Relaxed structures from a DFT study of the aqueous equilibrium [Ru(H2O)6]³⁺ + C2H2O2S²⁻ ⇌ [Ru(C2H2O2S)(H2O)4]⁺ + 2 H2O; ligand, in any protonation state: thioglycolate

They can include metastable forms and fragments. Learned potentials proposed many of the starting structures.

A dissolved species (2 C, 10 H, 6 O, 1 Ru and 1 S atoms, charge +1, doublet), relaxed in B3LYP-D4 in a continuum of water:
20
pbc="F F F"
Ru 0.125 0.147 -0.42
S -1.988 0.545 0.148
C -1.929 -0.217 1.811
C -0.87 -1.309 1.905
O 0.088 -1.28 1.034
O -0.929 -2.163 2.799
H -2.915 -0.618 2.08
H -1.667 0.561 2.547
O 2.217 -0.315 -0.898
O -0.36 -1.269 -1.879
O 0.883 1.472 1.005
O 0.21 1.59 -2.014
H 1.432 2.19 0.645
H 2.361 -0.678 -1.789
H -0.817 -0.926 -2.667
H -0.116 2.478 -1.792
H 2.63 -0.948 -0.287
H 1.111 1.728 -2.353
H -0.884 -2.028 -1.57
H 1.417 1.039 1.694

A dissolved species (2 C, 12 H, 7 O, 1 Ru and 1 S atoms, charge +1, doublet), relaxed in B3LYP-D4 in a continuum of water:
23
pbc="F F F"
Ru -0.457 -0.07 0.596
S -1.219 -0.216 -1.494
C 0.148 -0.593 -2.659
C 1.207 0.514 -2.712
O 1.267 1.248 -3.714
O 1.97 0.628 -1.684
H 0.613 -1.544 -2.361
H -0.322 -0.714 -3.643
O 0.482 1.773 0.222
O -1.314 -1.91 1.149
O 0.206 0.091 2.667
O 1.38 -0.99 0.208
O -2.274 0.896 1.149
H -0.316 0.673 3.246
H -2.196 -1.839 1.555
H 1.775 -0.47 -0.576
H 0.92 2.128 1.016
H -2.331 1.827 0.873
H -2.416 0.907 2.112
H 1.194 1.626 -0.453
H 1.134 0.355 2.786
H -0.768 -2.403 1.788
H 1.318 -1.919 -0.069

A dissolved species (2 C, 10 H, 6 O, 1 Ru and 1 S atoms, charge +1, doublet), relaxed in B3LYP-D4 in a continuum of water:
20
pbc="F F F"
Ru -0.35 0.017 -0.275
S -0.646 1.035 1.68
C 1.075 0.892 2.284
C 1.803 -0.299 1.674
O 1.333 -0.773 0.562
O 2.814 -0.761 2.217
H 1.09 0.825 3.381
H 1.629 1.801 1.994
O -1.445 -1.683 0.253
O 0.029 -1.011 -2.175
O -2.095 0.847 -1.217
O 0.841 1.561 -1.029
H -1.16 -2.132 1.068
H -2.408 -1.569 0.328
H -0.677 -1.615 -2.462
H 0.847 -1.537 -2.19
H -2.1 0.716 -2.181
H -2.936 0.471 -0.905
H 0.574 1.893 -1.904
H 1.781 1.321 -1.103

A dissolved species (2 C, 10 H, 6 O, 1 Ru and 1 S atoms, charge +1, doublet), relaxed in B3LYP-D4 in a continuum of water:
20
pbc="F F F"
Ru 0.148 0.333 -0.269
S -1.738 1.089 0.632
C -2.159 -0.414 1.586
C -0.921 -1.219 1.961
O 0.144 -1.032 1.245
O -0.958 -2.032 2.893
H -2.798 -1.062 0.964
H -2.727 -0.147 2.488
O 2.014 -0.48 -1.076
O -0.85 -1.08 -1.441
O 1.323 1.664 0.861
O 0.229 1.782 -1.859
H 2.168 1.887 0.434
H 2.438 -1.159 -0.524
H -0.734 -1.993 -1.122
H 1.115 1.867 -2.252
H 2.708 0.17 -1.277
H -0.364 1.591 -2.606
H -0.591 -1.085 -2.378
H 1.552 1.321 1.742

A dissolved species (2 C, 10 H, 6 O, 1 Ru and 1 S atoms, charge +1, doublet), relaxed in B3LYP-D4 in a continuum of water:
20
pbc="F F F"
Ru -0.071 0.134 0.439
S -1.189 -1.686 -0.178
C -0.582 -1.759 -1.902
C 0.788 -1.11 -2.058
O 1.147 -0.261 -1.147
O 1.5 -1.377 -3.033
H -1.284 -1.207 -2.549
H -0.551 -2.801 -2.251
O 1.091 1.92 0.963
O -1.178 1.385 -0.818
O -1.291 0.566 2.157
O 1.209 -0.894 1.734
H 1.533 1.881 1.828
H 1.789 2.139 0.322
H -0.673 1.695 -1.591
H -1.53 2.182 -0.386
H -2.231 0.72 1.966
H -0.998 1.357 2.643
H 0.793 -1.27 2.53
H 1.726 -1.613 1.332

A dissolved species (2 C, 12 H, 7 O, 1 Ru and 1 S atoms, charge +1, doublet), relaxed in B3LYP-D4 in a continuum of water:
23
pbc="F F F"
Ru 0.579 0.197 -0.47
S 0.021 -1.887 0.081
C -1.193 -1.901 1.459
C -2.508 -1.2 1.105
O -3.523 -1.886 0.888
O -2.474 0.083 1.034
H -1.376 -2.96 1.682
H -0.733 -1.42 2.334
O -0.126 1.055 1.299
O 1.135 2.208 -1.112
O 1.333 -0.422 -2.357
O 2.522 -0.019 0.305
O -1.299 0.594 -1.322
H -1.093 0.74 1.384
H 3.158 0.602 -0.094
H -1.988 0.565 -0.609
H 1.161 2.871 -0.402
H 0.7 -0.878 -2.937
H 0.341 0.765 2.1
H 1.979 2.288 -1.588
H 2.596 0.11 1.267
H -1.339 1.482 -1.717
H 2.124 -0.988 -2.332

A dissolved species (2 C, 10 H, 6 O, 1 Ru and 1 S atoms, charge +1, doublet), relaxed in B3LYP-D4 in a continuum of water:
20
pbc="F F F"
Ru 0.123 0.322 -0.299
S 0.564 1.157 1.713
C 0.045 -0.302 2.687
C -1.021 -1.119 1.967
O -1.102 -0.981 0.681
O -1.749 -1.894 2.599
H 0.919 -0.958 2.836
H -0.316 0.009 3.677
O 1.366 1.702 -1.386
O -0.385 -0.566 -2.236
O 1.635 -1.114 -0.16
O -1.455 1.678 -0.608
H 1.21 1.687 -2.346
H 2.321 1.55 -1.28
H -1.034 -1.288 -2.193
H -0.718 0.051 -2.909
H 2.231 -1.146 -0.928
H 1.3 -2.019 -0.037
H -2.301 1.384 -0.227
H -1.633 1.848 -1.55

A dissolved species (2 C, 10 H, 6 O, 1 Ru and 1 S atoms, charge +1, doublet), relaxed in B3LYP-D4 in a continuum of water:
20
pbc="F F F"
Ru -0.109 0.333 0.291
S 2.112 0.269 0.248
C 2.285 -0.927 -1.125
C 1.092 -0.89 -2.073
O -0.015 -0.399 -1.611
O 1.191 -1.339 -3.221
H 3.216 -0.741 -1.678
H 2.339 -1.945 -0.704
O -0.15 2.317 -0.408
O -0.268 -1.639 0.962
O -2.295 0.414 0.182
O -0.248 1.141 2.28
H -0.972 2.782 -0.174
H -0.074 2.386 -1.376
H -0.674 -2.239 0.312
H -0.769 -1.749 1.788
H -2.72 -0.378 -0.188
H -2.76 0.602 1.014
H -0.056 0.5 2.985
H -1.125 1.503 2.496

A dissolved species with 12 outer waters (2 C, 34 H, 18 O, 1 Ru and 1 S atoms, charge +1, doublet), relaxed in B3LYP-D4 in a continuum of water:
56
pbc="F F F"
Ru -0.129 -0.192 0.249
S -2.141 0.507 0.971
C -2.252 -0.56 2.457
C -1.425 -1.823 2.322
O -0.444 -1.801 1.483
O -1.678 -2.828 3.009
H -3.3 -0.815 2.663
H -1.862 -0.005 3.326
O 1.811 -1.014 -0.346
O -0.912 -1.222 -1.375
O 0.882 0.726 1.807
O 0.228 1.481 -1.034
H 1.205 1.635 1.593
H 1.8 -1.292 -1.303
H -1.65 -0.746 -1.864
H -0.578 1.889 -1.459
H 2.019 -1.816 0.193
H 0.888 1.337 -1.762
H -1.251 -2.139 -1.146
H 1.645 0.197 2.188
O -1.93 2.6 -2.115
H -2.309 3.262 -1.47
H -1.714 3.103 -2.915
O 1.438 -1.475 -2.956
H 0.498 -1.421 -2.689
H 1.695 -0.547 -3.147
O -0.98 -4.973 1.412
H -0.017 -5.084 1.409
H -1.15 -4.264 2.078
O -2.843 0.069 -2.611
H -2.831 -0.071 -3.57
H -2.612 1.021 -2.483
O 2.217 1.188 -2.831
H 2.895 1.245 -2.112
H 2.396 1.92 -3.44
O -1.298 3.598 1.847
H -0.364 3.608 1.543
H -1.547 2.653 1.785
O 2.842 -0.726 2.845
H 2.676 -1.613 2.451
H 3.699 -0.448 2.487
O -1.847 -3.629 -0.828
H -1.491 -4.128 -0.049
H -1.787 -4.242 -1.577
O 1.266 3.202 0.812
H 2.044 3.745 0.615
H 0.995 2.766 -0.029
O -2.874 4.318 -0.278
H -2.742 5.249 -0.512
H -2.291 4.158 0.508
O 1.961 -2.968 1.51
H 2.105 -3.925 1.464
H 0.99 -2.819 1.605
O 3.661 1.043 -0.496
H 3.338 1.77 0.059
H 3.054 0.295 -0.295
